Relaxed structures from a DFT study of the intrinsic stacking fault on (111) in a random diamond-cubic Si0.917Ge0.083 alloy

They can include metastable forms and reference structures, such as a clean host or a free molecule. Learned potentials proposed many of the starting structures, and made any amorphous part.

The alloy (Ge12Si132), relaxed in r2SCAN:
144
Lattice="11.5849 -6.6885 0 0 13.377 0 1.9308 1.1148 18.9581" pbc="T T T"
Si 9.662 1.122 0.349
Ge 7.718 -2.23 0.382
Si 11.583 -2.225 0.369
Si 1.908 1.126 0.381
Si 5.815 1.139 0.391
Si 3.868 4.459 0.38
Si 7.724 4.466 0.386
Si 11.594 4.46 0.395
Si 1.931 7.804 0.37
Si 5.791 7.792 0.38
Si 9.649 7.796 0.37
Si 3.854 11.115 0.388
Si 11.559 -2.25 2.726
Si 1.932 1.113 2.735
Si 5.792 1.115 2.749
Ge 9.654 1.113 2.742
Si 3.891 4.446 2.733
Si 7.722 4.469 2.746
Si 1.941 7.838 2.726
Si 5.793 7.803 2.741
Si 9.644 7.796 2.731
Si 3.864 11.148 2.746
Si 7.71 -2.241 2.774
Si 11.594 4.472 2.751
Si 11.579 -4.475 3.491
Si 5.788 -1.114 3.54
Si 9.643 -1.149 3.542
Si 3.86 2.226 3.529
Si 7.697 2.25 3.549
Si 11.613 2.253 3.539
Ge 1.932 5.577 3.529
Si 5.797 5.579 3.536
Si 9.655 5.574 3.534
Si 3.871 8.924 3.535
Si 7.72 8.907 3.541
Si 1.938 12.267 3.538
Ge 11.583 -4.494 5.898
Si 5.784 -1.116 5.917
Si 9.623 -1.102 5.907
Si 3.865 2.228 5.908
Si 7.713 2.239 5.923
Si 11.595 2.235 5.911
Si 1.963 5.598 5.938
Si 5.795 5.578 5.914
Si 9.649 5.564 5.914
Si 3.869 8.922 5.913
Si 7.714 8.915 5.919
Si 1.938 12.252 5.919
Si 7.713 -2.23 6.713
Ge 11.583 -2.199 6.732
Si 1.961 1.092 6.719
Si 5.788 1.111 6.702
Si 9.653 1.125 6.667
Si 3.875 4.456 6.71
Si 7.719 4.464 6.709
Si 11.585 4.461 6.712
Si 1.942 7.821 6.71
Si 5.789 7.803 6.712
Si 9.622 7.78 6.718
Si 3.864 11.142 6.713
Si 7.718 -2.238 9.094
Si 11.588 -2.239 9.135
Si 1.929 1.11 9.095
Si 5.753 1.095 9.072
Ge 9.683 1.099 9.078
Si 3.867 4.455 9.087
Si 7.717 4.5 9.084
Si 11.589 4.467 9.093
Si 1.949 7.811 9.084
Si 5.792 7.809 9.091
Si 9.65 7.807 9.091
Si 3.86 11.141 9.093
Si 11.584 -4.471 9.881
Si 9.652 -1.15 9.903
Si 5.787 -1.122 9.883
Si 3.851 2.227 9.88
Ge 7.685 2.244 9.889
Si 11.625 2.244 9.889
Si 1.938 5.58 9.857
Si 5.785 5.587 9.883
Si 9.657 5.584 9.881
Si 3.87 8.917 9.885
Si 7.72 8.914 9.887
Si 1.934 12.262 9.885
Si 11.579 -4.465 12.239
Si 5.786 -1.119 12.245
Si 3.864 2.217 12.239
Si 11.612 2.22 12.243
Ge 1.941 5.577 12.248
Si 5.803 5.577 12.244
Si 9.653 5.607 12.237
Si 3.875 8.92 12.245
Si 7.723 8.924 12.248
Si 1.928 12.257 12.245
Si 9.642 -1.116 12.257
Si 7.686 2.215 12.274
Si 9.654 -3.345 13.039
Si 3.856 -0.008 13.028
Si 7.71 -0.011 13.038
Si 11.561 0.008 13.045
Si 1.932 3.31 13.008
Ge 9.649 3.349 13.032
Si 5.775 3.352 13.041
Si 3.896 6.704 13.049
Si 7.724 6.698 13.034
Si 11.587 6.693 13.029
Si 1.945 10.028 13.033
Si 5.795 10.035 13.033
Si 9.642 -3.342 15.4
Si 3.859 -0.01 15.389
Si 7.717 -0.009 15.395
Si 11.576 0.011 15.404
Ge 1.934 3.343 15.399
Si 5.792 3.35 15.399
Si 9.63 3.334 15.42
Si 3.879 6.693 15.405
Si 7.726 6.688 15.397
Si 11.582 6.714 15.386
Si 1.961 10.017 15.389
Si 5.795 10.029 15.394
Si 7.712 -2.233 16.183
Si 11.559 -2.215 16.186
Si 1.934 1.087 16.199
Si 5.789 1.114 16.15
Si 9.639 1.113 16.186
Si 3.888 4.476 16.201
Si 7.719 4.462 16.19
Ge 11.591 4.461 16.192
Si 1.94 7.796 16.179
Si 5.802 7.807 16.191
Si 9.651 7.808 16.184
Si 3.873 11.144 16.183
Si 7.698 -2.254 18.539
Si 11.604 -2.244 18.537
Ge 5.797 1.113 18.544
Si 9.656 1.145 18.539
Si 1.935 7.805 18.54
Si 9.653 7.802 18.545
Si 3.856 11.143 18.545
Si 1.927 1.106 18.556
Si 3.866 4.467 18.559
Si 7.729 4.471 18.55
Si 11.593 4.473 18.584
Si 5.794 7.801 18.553

The alloy (Ge12Si132), relaxed in r2SCAN:
144
Lattice="11.5849 -6.6885 0 0 13.377 0 -1.9308 1.1148 18.9576" pbc="T T T"
Si 9.663 1.121 0.347
Ge 7.72 -2.23 0.389
Si 1.906 1.128 0.383
Si 5.814 1.141 0.391
Si -0.001 4.463 0.365
Si 3.867 4.46 0.381
Si 7.723 4.466 0.385
Si 1.93 7.804 0.372
Si 5.789 7.791 0.38
Si 9.65 7.795 0.369
Si 0.008 11.148 0.395
Si 3.852 11.114 0.386
Si 1.93 1.116 2.738
Si 5.792 1.117 2.748
Ge 9.659 1.112 2.739
Si -0.025 4.441 2.72
Si 3.889 4.447 2.736
Si 7.723 4.468 2.745
Si 1.939 7.837 2.73
Si 5.79 7.8 2.74
Si 9.646 7.794 2.73
Si 3.861 11.146 2.742
Si 7.715 -2.241 2.784
Si 0.007 11.16 2.752
Si 1.937 -1.11 3.535
Si 5.785 -1.114 3.53
Si -0.009 2.22 3.495
Si 3.859 2.227 3.533
Si 7.703 2.248 3.541
Ge 1.928 5.576 3.532
Si 5.797 5.576 3.538
Si 9.655 5.573 3.536
Si 0.028 8.942 3.546
Si 3.87 8.924 3.536
Si 7.719 8.9 3.536
Si 9.653 -1.145 3.551
Si 5.762 -1.103 5.9
Si 9.682 -1.096 5.918
Ge -0.006 2.23 5.905
Si 3.862 2.235 5.914
Si 7.724 2.235 5.912
Si 1.939 5.586 5.945
Si 5.79 5.57 5.917
Si 9.649 5.561 5.917
Si 0.012 8.927 5.919
Si 3.863 8.919 5.915
Si 7.713 8.879 5.908
Si 1.931 12.255 5.913
Ge 7.721 -2.234 6.711
Si 1.951 1.096 6.707
Si 5.795 1.119 6.675
Si 9.662 1.131 6.697
Si 0.012 4.488 6.727
Si 3.863 4.462 6.712
Si 7.718 4.456 6.714
Si 1.937 7.814 6.719
Si 5.782 7.795 6.709
Si 9.628 7.778 6.722
Si 3.856 11.145 6.712
Si 0.001 11.151 6.713
Si 7.727 -2.243 9.121
Si 1.894 1.093 9.074
Ge 5.821 1.097 9.083
Si 9.672 1.121 9.075
Si 0.003 4.46 9.097
Si 3.857 4.497 9.086
Si 7.726 4.465 9.094
Si 1.933 7.813 9.096
Si 5.79 7.808 9.086
Si 9.643 7.797 9.097
Si -0.002 11.146 9.093
Si 3.858 11.14 9.093
Si 5.793 -1.154 9.901
Si 9.656 -1.106 9.856
Si -0.013 2.226 9.873
Ge 3.824 2.242 9.894
Si 7.765 2.242 9.888
Si 1.925 5.589 9.884
Si 5.795 5.585 9.88
Si 9.655 5.573 9.886
Si 0.007 8.92 9.882
Si 3.862 8.916 9.887
Si 7.719 8.908 9.887
Si 1.927 12.254 9.885
Ge 9.662 -1.111 12.248
Si 0.002 2.216 12.234
Si 7.752 2.22 12.242
Si 1.943 5.578 12.245
Si 5.792 5.609 12.237
Si 9.652 5.568 12.245
Si 0.013 8.921 12.243
Si 3.864 8.925 12.249
Si 7.717 8.914 12.243
Si 1.925 12.257 12.246
Si 5.783 -1.117 12.255
Si 3.826 2.214 12.278
Si 9.657 -3.378 13.007
Si 5.793 -3.344 13.042
Si 3.851 -0.013 13.039
Si 7.7 0.009 13.047
Ge 5.79 3.349 13.031
Si 9.67 3.34 13.033
Si 1.914 3.352 13.04
Si 0.035 6.704 13.046
Si 3.864 6.699 13.035
Si 7.727 6.693 13.03
Si 1.935 10.034 13.032
Si -0.004 13.369 13.027
Ge 9.659 -3.346 15.398
Si 3.856 -0.009 15.396
Si 7.714 0.011 15.405
Si 1.93 3.349 15.398
Si 5.769 3.333 15.42
Si 9.684 3.328 15.388
Si 0.017 6.692 15.402
Si 3.865 6.689 15.397
Si 7.721 6.714 15.386
Si 1.934 10.028 15.394
Si 5.781 10.036 15.402
Si -0.001 13.367 15.388
Si 1.926 1.114 16.15
Si 7.697 -2.215 16.186
Si 5.777 1.113 16.188
Si 9.663 1.108 16.177
Si 0.026 4.476 16.2
Si 3.856 4.462 16.189
Ge 7.728 4.461 16.192
Si 1.939 7.807 16.191
Si 5.789 7.809 16.184
Si 9.657 7.775 16.198
Si 0.01 11.143 16.182
Si 3.85 11.144 16.185
Si 7.742 -2.244 18.537
Ge 1.933 1.113 18.545
Si 5.793 1.144 18.542
Si 9.658 1.116 18.537
Si 3.865 4.472 18.549
Si 5.79 7.802 18.545
Si -0.009 11.142 18.544
Si 3.836 11.123 18.543
Si 0.003 4.468 18.557
Si 7.73 4.472 18.583
Si 1.929 7.8 18.552
Si 9.649 7.794 18.555

The alloy (Ge12Si132), relaxed in r2SCAN:
144
Lattice="11.5849 -6.6885 0 0 13.377 0 0 -2.2295 18.9579" pbc="T T T"
Si 9.663 1.121 0.347
Si 9.651 -5.582 0.374
Si 3.854 -2.263 0.39
Ge 7.719 -2.228 0.386
Si 11.583 -2.225 0.364
Si 1.908 1.127 0.381
Si 5.816 1.139 0.39
Si 3.867 4.459 0.381
Si 7.723 4.464 0.385
Si 1.929 7.803 0.371
Si 5.789 7.79 0.377
Si 0.009 11.145 0.394
Si 9.647 -5.581 2.736
Si 3.863 -2.229 2.748
Si 11.56 -2.247 2.719
Si 1.933 1.116 2.735
Si 5.794 1.116 2.748
Ge 9.657 1.112 2.741
Si 3.891 4.447 2.736
Si 7.72 4.465 2.745
Si 1.937 7.835 2.729
Si 5.787 7.801 2.736
Si 0.009 11.156 2.75
Si 7.712 -2.237 2.78
Si 7.714 -4.471 3.529
Si 11.582 -4.467 3.493
Si 1.935 -1.108 3.533
Si 5.786 -1.11 3.543
Si 9.651 -1.146 3.548
Si 3.863 2.226 3.53
Si 7.701 2.246 3.548
Ge 1.93 5.575 3.533
Si 5.797 5.579 3.538
Si 9.655 5.568 3.528
Si 0.026 8.939 3.549
Si 3.867 8.921 3.534
Si 7.685 -4.452 5.899
Si 1.934 -1.121 5.91
Si 5.784 -1.107 5.921
Si 9.657 -1.11 5.917
Ge 0.029 2.247 5.901
Si 3.874 2.233 5.91
Si 7.72 2.23 5.921
Si 9.649 5.534 5.902
Si 1.939 5.587 5.946
Si 5.79 5.577 5.917
Si 0.006 8.916 5.924
Si 3.855 8.913 5.913
Ge 9.623 -5.593 6.722
Si 3.858 -2.239 6.7
Si 7.721 -2.227 6.675
Si 1.971 1.098 6.713
Si 5.795 1.121 6.71
Si 9.653 1.119 6.707
Si 0.007 4.498 6.724
Si 3.865 4.458 6.715
Si 7.715 4.453 6.708
Si 1.934 7.811 6.722
Si 5.778 7.803 6.714
Si 0.003 11.143 6.711
Si 9.654 -5.588 9.127
Si 3.821 -2.25 9.071
Ge 7.751 -2.248 9.083
Si 1.939 1.111 9.087
Si 9.658 1.121 9.09
Si 5.788 1.154 9.084
Si 0.016 4.466 9.092
Si 3.865 4.463 9.093
Si 7.723 4.467 9.085
Si 11.579 4.459 9.091
Si 1.929 7.801 9.099
Si 5.787 7.796 9.094
Si 7.721 -4.497 9.903
Si 1.92 -1.118 9.878
Ge 5.753 -1.101 9.89
Si 9.692 -1.1 9.892
Si 0.005 2.232 9.85
Si 3.856 2.241 9.886
Si 7.727 2.243 9.877
Si 1.941 5.574 9.885
Si 5.792 5.571 9.886
Si 9.652 5.564 9.887
Si 0.001 8.922 9.883
Si 3.857 8.912 9.887
Si 1.933 -1.127 12.238
Si 9.68 -1.122 12.245
Ge 0.009 2.231 12.244
Si 3.874 2.233 12.245
Si 11.582 2.227 12.243
Si 7.723 2.265 12.234
Si 1.945 5.577 12.245
Si 5.794 5.58 12.247
Si 9.648 5.569 12.243
Si 3.856 8.914 12.248
Si 7.713 -4.461 12.257
Si 5.755 -1.129 12.275
Si 5.781 -3.355 13.039
Si 9.632 -3.335 13.044
Si 0.002 -0.033 13.01
Si 3.844 0.008 13.041
Ge 7.718 0.008 13.031
Si 1.965 3.36 13.046
Si 5.795 3.356 13.034
Si 9.657 3.35 13.03
Si 0.016 6.686 13.031
Si 3.866 6.692 13.033
Si 7.723 6.689 13.041
Si 1.926 10.026 13.028
Si 5.787 -3.352 15.396
Si 9.646 -3.333 15.403
Ge 0.004 -0.001 15.401
Si 3.861 0.005 15.399
Si 7.699 -0.009 15.419
Si 1.947 3.349 15.402
Si 5.796 3.345 15.397
Si 9.651 3.37 15.387
Si 0.031 6.674 15.387
Si 3.865 6.685 15.394
Si 7.711 6.691 15.402
Si 1.929 10.023 15.389
Si 9.627 -5.56 16.187
Si 3.858 -2.231 16.15
Si 7.709 -2.231 16.185
Si 1.957 1.131 16.201
Si 5.787 1.117 16.19
Ge 9.66 1.116 16.191
Si 0.009 4.452 16.176
Si 3.87 4.462 16.19
Si 7.721 4.464 16.186
Si 1.942 7.799 16.182
Si 5.782 7.8 16.185
Si 0.003 11.118 16.2
Si 9.672 -5.589 18.538
Ge 3.866 -2.233 18.545
Si 7.725 -2.2 18.539
Si 5.796 1.126 18.55
Si 0.004 4.46 18.536
Si 7.722 4.456 18.547
Si 1.925 7.796 18.544
Si 5.767 7.778 18.542
Si 1.935 1.122 18.558
Si 9.661 1.126 18.583
Si 11.58 4.448 18.558
Si 3.86 4.454 18.551

The alloy (Ge12Si132), relaxed in r2SCAN:
144
Lattice="11.5849 -6.6885 0 0 13.377 0 -1.9308 1.1148 18.9576" pbc="T T T"
Ge 7.719 -2.23 0.392
Si 1.91 1.127 0.388
Si 5.815 1.14 0.397
Si 9.662 1.122 0.353
Si -0.002 4.463 0.368
Si 3.867 4.459 0.389
Si 7.724 4.468 0.389
Si 1.928 7.803 0.376
Si 5.789 7.791 0.383
Si 9.649 7.797 0.376
Si 0.008 11.147 0.402
Si 3.852 11.114 0.392
Si 1.935 1.114 2.742
Ge 9.655 1.115 2.747
Si -0.025 4.44 2.724
Si 3.89 4.445 2.744
Si 7.721 4.472 2.749
Si 1.936 7.836 2.734
Si 5.787 7.802 2.744
Si 9.644 7.797 2.738
Si 3.86 11.145 2.749
Si 7.712 -2.239 2.787
Si 5.792 1.117 2.756
Si 0.007 11.159 2.759
Si 1.936 -1.111 3.537
Si 5.784 -1.114 3.534
Si 9.651 -1.145 3.545
Si -0.003 2.216 3.49
Si 3.862 2.226 3.541
Si 7.7 2.253 3.543
Ge 1.929 5.574 3.531
Si 5.796 5.579 3.54
Si 9.655 5.575 3.535
Si 0.025 8.94 3.547
Si 3.867 8.922 3.537
Si 7.715 8.905 3.536
Si 5.784 -1.118 5.89
Si 9.657 -1.082 5.892
Ge 0.027 2.212 5.88
Si 3.876 2.23 5.907
Si 7.722 2.246 5.895
Si 1.935 5.582 5.926
Si 5.79 5.573 5.901
Si 9.652 5.57 5.898
Si 0.008 8.926 5.903
Si 3.855 8.914 5.898
Si 7.685 8.897 5.891
Si 1.939 12.251 5.898
Si 7.713 0.013 6.642
Ge 9.622 -3.333 6.705
Si 3.86 -0.004 6.69
Si 9.657 3.344 6.688
Si 1.962 3.359 6.7
Si 5.799 3.35 6.696
Si 0.005 6.7 6.694
Si 3.867 6.693 6.696
Si 7.72 6.68 6.693
Si 1.936 10.029 6.695
Si 5.777 10.03 6.687
Si 0.007 13.338 6.699
Si 9.65 -3.352 9.109
Si 3.851 -0.037 9.063
Ge 7.718 0.002 9.053
Si 1.907 3.36 9.067
Si 5.816 3.37 9.072
Si 9.665 3.354 9.068
Si 0.008 6.694 9.069
Si 3.863 6.691 9.073
Si 7.729 6.695 9.071
Si 1.93 10.025 9.074
Si 5.786 10.021 9.068
Si 0.001 13.371 9.074
Si 9.679 -1.122 9.849
Si 5.769 -1.139 9.871
Si 0.001 2.222 9.864
Ge 3.86 2.224 9.87
Si 7.737 2.261 9.87
Si 1.933 5.581 9.866
Si 5.798 5.592 9.864
Si 9.655 5.578 9.866
Si 0.001 8.918 9.866
Si 3.859 8.914 9.869
Si 7.715 8.918 9.871
Si 1.922 12.249 9.87
Si 5.781 -1.117 12.247
Si 0.005 2.216 12.241
Si 7.746 2.224 12.242
Si 1.942 5.576 12.244
Si 5.793 5.609 12.239
Si 9.652 5.572 12.245
Si 0.011 8.921 12.244
Si 3.861 8.923 12.249
Si 7.714 8.917 12.245
Si 1.925 12.255 12.249
Ge 9.661 -1.112 12.254
Si 3.832 2.211 12.275
Si 9.657 -3.379 13.017
Si 5.789 -3.342 13.044
Si 3.851 -0.014 13.044
Si 7.695 0.011 13.046
Si 1.919 3.35 13.043
Si 9.667 3.342 13.035
Ge 5.788 3.352 13.045
Si 3.863 6.698 13.041
Si 7.726 6.696 13.035
Si 1.933 10.033 13.04
Si -0.003 13.368 13.036
Si 0.035 6.704 13.053
Ge 9.659 -3.347 15.407
Si 3.856 -0.01 15.4
Si 7.713 0.011 15.405
Si 1.933 3.348 15.402
Si 5.769 3.335 15.431
Si 9.683 3.329 15.391
Si 0.018 6.692 15.408
Si 3.865 6.689 15.403
Si 7.722 6.715 15.392
Si 1.933 10.027 15.401
Si 5.78 10.038 15.404
Si -0.002 13.366 15.395
Si 7.697 -2.215 16.189
Si 1.928 1.113 16.154
Si 5.778 1.112 16.193
Si 9.663 1.107 16.18
Si 0.029 4.474 16.204
Si 3.857 4.462 16.197
Ge 7.731 4.462 16.197
Si 1.94 7.805 16.197
Si 5.79 7.81 16.187
Si 9.659 7.774 16.207
Si 0.01 11.142 16.187
Si 3.85 11.143 16.19
Si 7.741 -2.244 18.54
Ge 1.936 1.111 18.549
Si 5.794 1.144 18.546
Si 9.657 1.116 18.54
Si 5.791 7.803 18.548
Si -0.008 11.141 18.549
Si 3.836 11.123 18.547
Si 0.006 4.466 18.562
Si 3.866 4.471 18.557
Si 7.731 4.472 18.589
Si 1.929 7.799 18.558
Si 9.651 7.793 18.564

The alloy (Ge12Si132), relaxed in r2SCAN:
144
Lattice="11.5849 -6.6885 0 0 13.377 0 0 -2.2295 18.9578" pbc="T T T"
Si 9.65 -5.582 0.377
Si 3.854 -2.263 0.394
Ge 7.719 -2.23 0.394
Si 11.583 -2.226 0.368
Si 1.909 1.126 0.386
Si 5.816 1.138 0.397
Si 9.662 1.122 0.352
Si 3.867 4.459 0.387
Si 7.723 4.467 0.389
Si 1.928 7.803 0.376
Si 5.789 7.79 0.382
Si 0.008 11.146 0.402
Si 9.646 -5.582 2.738
Si 11.562 -2.25 2.724
Si 1.935 1.113 2.74
Ge 9.655 1.114 2.746
Si 3.89 4.446 2.741
Si 7.721 4.469 2.749
Si 1.937 7.834 2.734
Si 5.788 7.8 2.743
Si 3.863 -2.232 2.752
Si 7.712 -2.239 2.79
Si 5.793 1.115 2.755
Si 0.007 11.156 2.759
Si 7.716 -4.474 3.534
Si 11.583 -4.472 3.493
Si 1.936 -1.111 3.535
Si 5.785 -1.113 3.544
Si 9.653 -1.145 3.544
Si 3.863 2.227 3.531
Si 7.7 2.252 3.544
Ge 1.929 5.574 3.533
Si 5.796 5.579 3.54
Si 9.654 5.573 3.534
Si 0.025 8.938 3.549
Si 3.867 8.921 3.535
Si 7.685 -4.483 5.887
Si 1.939 -1.125 5.895
Si 5.784 -1.115 5.903
Si 9.659 -1.081 5.89
Ge 0.029 2.214 5.884
Si 3.875 2.233 5.892
Si 7.721 2.245 5.898
Si 1.936 5.581 5.929
Si 5.789 5.571 5.901
Si 9.649 5.568 5.896
Si 0.009 8.923 5.906
Si 3.854 8.912 5.896
Si 5.777 -3.352 6.682
Ge 9.619 -3.331 6.701
Si 0.004 -0.041 6.694
Si 3.855 0.007 6.687
Si 7.72 0.014 6.651
Si 5.794 3.348 6.693
Si 9.657 3.343 6.687
Si 1.969 3.358 6.701
Si 0.005 6.698 6.701
Si 3.867 6.692 6.699
Si 7.718 6.679 6.694
Si 1.936 10.03 6.694
Si 11.58 -6.696 9.068
Si 5.786 -3.388 9.057
Si 9.652 -3.35 9.105
Si 3.823 0.018 9.059
Ge 7.753 0.018 9.063
Si 1.937 3.35 9.072
Si 5.787 3.354 9.071
Si 9.662 3.357 9.066
Si 0.014 6.689 9.078
Si 3.864 6.685 9.076
Si 7.723 6.685 9.073
Si 1.932 10.031 9.072
Si 0.007 2.225 9.831
Si 7.722 -4.468 9.874
Si 1.92 -1.118 9.863
Ge 5.756 -1.137 9.871
Si 9.693 -1.128 9.884
Si 3.86 2.236 9.87
Si 7.728 2.276 9.87
Si 1.94 5.573 9.867
Si 5.792 5.578 9.87
Si 9.653 5.579 9.862
Si 0 8.919 9.866
Si 3.855 8.906 9.869
Si 1.933 -1.127 12.241
Ge 0.008 2.227 12.243
Si 3.874 2.231 12.247
Si 11.582 2.227 12.244
Si 7.723 2.27 12.242
Si 1.945 5.577 12.245
Si 5.793 5.58 12.25
Si 9.648 5.574 12.238
Si 3.856 8.912 12.248
Si 7.711 -4.46 12.251
Si 5.756 -1.133 12.275
Si 9.68 -1.124 12.252
Si 5.781 -3.358 13.045
Si 0.001 -0.035 13.018
Si 3.846 0.005 13.046
Ge 7.717 0.007 13.038
Si 1.964 3.358 13.049
Si 5.793 3.355 13.043
Si 9.659 3.354 13.034
Si 0.016 6.686 13.038
Si 3.865 6.691 13.04
Si 7.723 6.691 13.042
Si 1.927 10.025 13.034
Si 9.63 -3.338 13.05
Si 5.787 -3.353 15.401
Si 9.646 -3.335 15.408
Ge 0.003 -0.002 15.408
Si 3.862 0.005 15.404
Si 7.698 -0.009 15.426
Si 1.947 3.348 15.406
Si 5.794 3.346 15.404
Si 9.652 3.373 15.391
Si 0.031 6.674 15.393
Si 3.864 6.685 15.401
Si 7.711 6.693 15.404
Si 1.929 10.023 15.395
Si 9.626 -5.559 16.193
Si 3.858 -2.23 16.155
Si 7.709 -2.231 16.191
Si 1.957 1.132 16.205
Si 5.787 1.119 16.196
Ge 9.66 1.119 16.195
Si 0.009 4.453 16.181
Si 3.868 4.463 16.196
Si 7.721 4.467 16.188
Si 1.942 7.8 16.189
Si 5.782 7.801 16.19
Si 0.004 11.12 16.206
Si 9.672 -5.588 18.543
Ge 3.866 -2.232 18.55
Si 7.725 -2.2 18.544
Si 0.003 4.461 18.541
Si 7.722 4.459 18.549
Si 5.768 7.779 18.547
Si 1.935 1.123 18.562
Si 5.796 1.127 18.557
Si 9.66 1.129 18.587
Si 11.581 4.449 18.564
Si 3.859 4.456 18.557
Si 1.924 7.798 18.551

The alloy (Ge12Si132), relaxed in r2SCAN:
144
Lattice="11.5849 -6.6885 0 0 13.377 0 1.9308 1.1148 18.958" pbc="T T T"
Ge 7.719 -2.23 0.392
Si 11.584 -2.226 0.367
Si 1.909 1.126 0.385
Si 5.816 1.139 0.398
Si 9.662 1.122 0.353
Si 3.867 4.459 0.388
Si 7.725 4.467 0.39
Si 11.594 4.459 0.403
Si 1.929 7.803 0.378
Si 5.79 7.792 0.381
Si 9.649 7.796 0.377
Si 3.853 11.114 0.391
Si 11.563 -2.25 2.723
Si 1.935 1.113 2.739
Ge 9.656 1.115 2.748
Si 3.891 4.446 2.742
Si 1.939 7.835 2.736
Si 5.789 7.803 2.742
Si 9.646 7.797 2.739
Si 3.862 11.147 2.747
Si 7.712 -2.239 2.787
Si 5.794 1.117 2.756
Si 7.723 4.47 2.751
Si 11.593 4.471 2.76
Si 11.582 -4.472 3.491
Si 5.784 -1.114 3.537
Si 9.652 -1.146 3.541
Si 3.861 2.225 3.532
Si 7.701 2.252 3.55
Si 11.611 2.251 3.548
Ge 1.929 5.574 3.534
Si 5.797 5.581 3.536
Si 9.655 5.575 3.536
Si 3.868 8.924 3.535
Si 7.716 8.905 3.538
Si 1.938 12.267 3.538
Ge 11.612 -4.476 5.881
Si 5.783 -1.117 5.893
Si 9.657 -1.085 5.886
Si 3.872 2.228 5.894
Si 7.72 2.244 5.905
Si 11.594 2.237 5.903
Si 1.934 5.58 5.931
Si 5.789 5.574 5.895
Si 9.651 5.571 5.898
Si 3.857 8.917 5.896
Si 7.686 8.897 5.893
Si 1.942 12.254 5.899
Si 7.716 0.006 6.643
Ge 9.622 -3.332 6.709
Si 3.862 0.002 6.695
Si 11.584 0.01 6.693
Si 9.659 3.346 6.69
Si 1.965 3.353 6.703
Si 5.789 3.352 6.685
Si 3.868 6.696 6.691
Si 7.717 6.68 6.694
Si 11.592 6.65 6.697
Si 1.937 10.031 6.694
Si 5.779 10.031 6.69
Si 9.654 -3.355 9.114
Si 3.853 -0.001 9.073
Ge 7.721 -0.038 9.051
Si 11.589 0.001 9.068
Si 1.931 3.342 9.074
Si 5.758 3.37 9.058
Si 9.686 3.368 9.068
Si 3.866 6.697 9.066
Si 7.722 6.69 9.072
Si 11.59 6.687 9.071
Si 1.939 10.033 9.072
Si 5.786 10.02 9.071
Si 1.938 5.578 9.831
Si 11.59 -4.466 9.863
Si 5.759 -1.141 9.875
Si 9.685 -1.132 9.885
Si 3.857 2.228 9.867
Si 11.598 2.229 9.864
Ge 7.717 2.261 9.872
Si 5.788 5.585 9.866
Si 9.66 5.59 9.864
Si 3.861 8.914 9.867
Si 7.717 8.915 9.878
Si 1.927 12.26 9.867
Si 11.583 -4.463 12.239
Si 3.866 2.217 12.243
Si 11.607 2.22 12.239
Ge 1.936 5.575 12.243
Si 5.802 5.577 12.244
Si 9.653 5.609 12.238
Si 3.874 8.92 12.245
Si 1.929 12.258 12.245
Si 5.784 -1.123 12.251
Si 9.65 -1.112 12.256
Si 7.691 2.218 12.274
Si 7.72 8.922 12.256
Si 9.656 -3.344 13.04
Si 3.857 -0.008 13.038
Si 7.713 -0.011 13.037
Si 1.934 3.311 13.017
Si 5.778 3.352 13.046
Ge 9.651 3.351 13.044
Si 3.893 6.703 13.049
Si 7.724 6.697 13.043
Si 11.588 6.694 13.034
Si 1.942 10.027 13.034
Si 5.793 10.033 13.044
Si 11.563 0.011 13.055
Si 9.643 -3.341 15.402
Si 3.859 -0.01 15.397
Si 7.717 -0.009 15.395
Si 11.577 0.011 15.411
Ge 1.935 3.343 15.407
Si 5.793 3.349 15.403
Si 9.631 3.334 15.43
Si 3.877 6.692 15.406
Si 7.725 6.688 15.404
Si 11.582 6.715 15.39
Si 1.959 10.017 15.39
Si 5.793 10.028 15.403
Si 7.712 -2.233 16.186
Si 11.557 -2.216 16.191
Si 1.933 1.086 16.206
Si 5.789 1.113 16.154
Si 9.638 1.112 16.192
Si 3.888 4.475 16.205
Si 7.717 4.461 16.198
Ge 11.591 4.462 16.197
Si 1.94 7.796 16.183
Si 5.799 7.805 16.197
Si 9.65 7.809 16.188
Si 3.869 11.142 16.188
Si 7.698 -2.253 18.544
Si 11.602 -2.245 18.542
Ge 5.797 1.112 18.549
Si 9.655 1.144 18.545
Si 1.934 7.805 18.543
Si 9.652 7.802 18.549
Si 1.925 1.105 18.563
Si 3.866 4.466 18.562
Si 7.727 4.471 18.558
Si 11.592 4.473 18.589
Si 5.79 7.799 18.558
Si 3.853 11.141 18.55
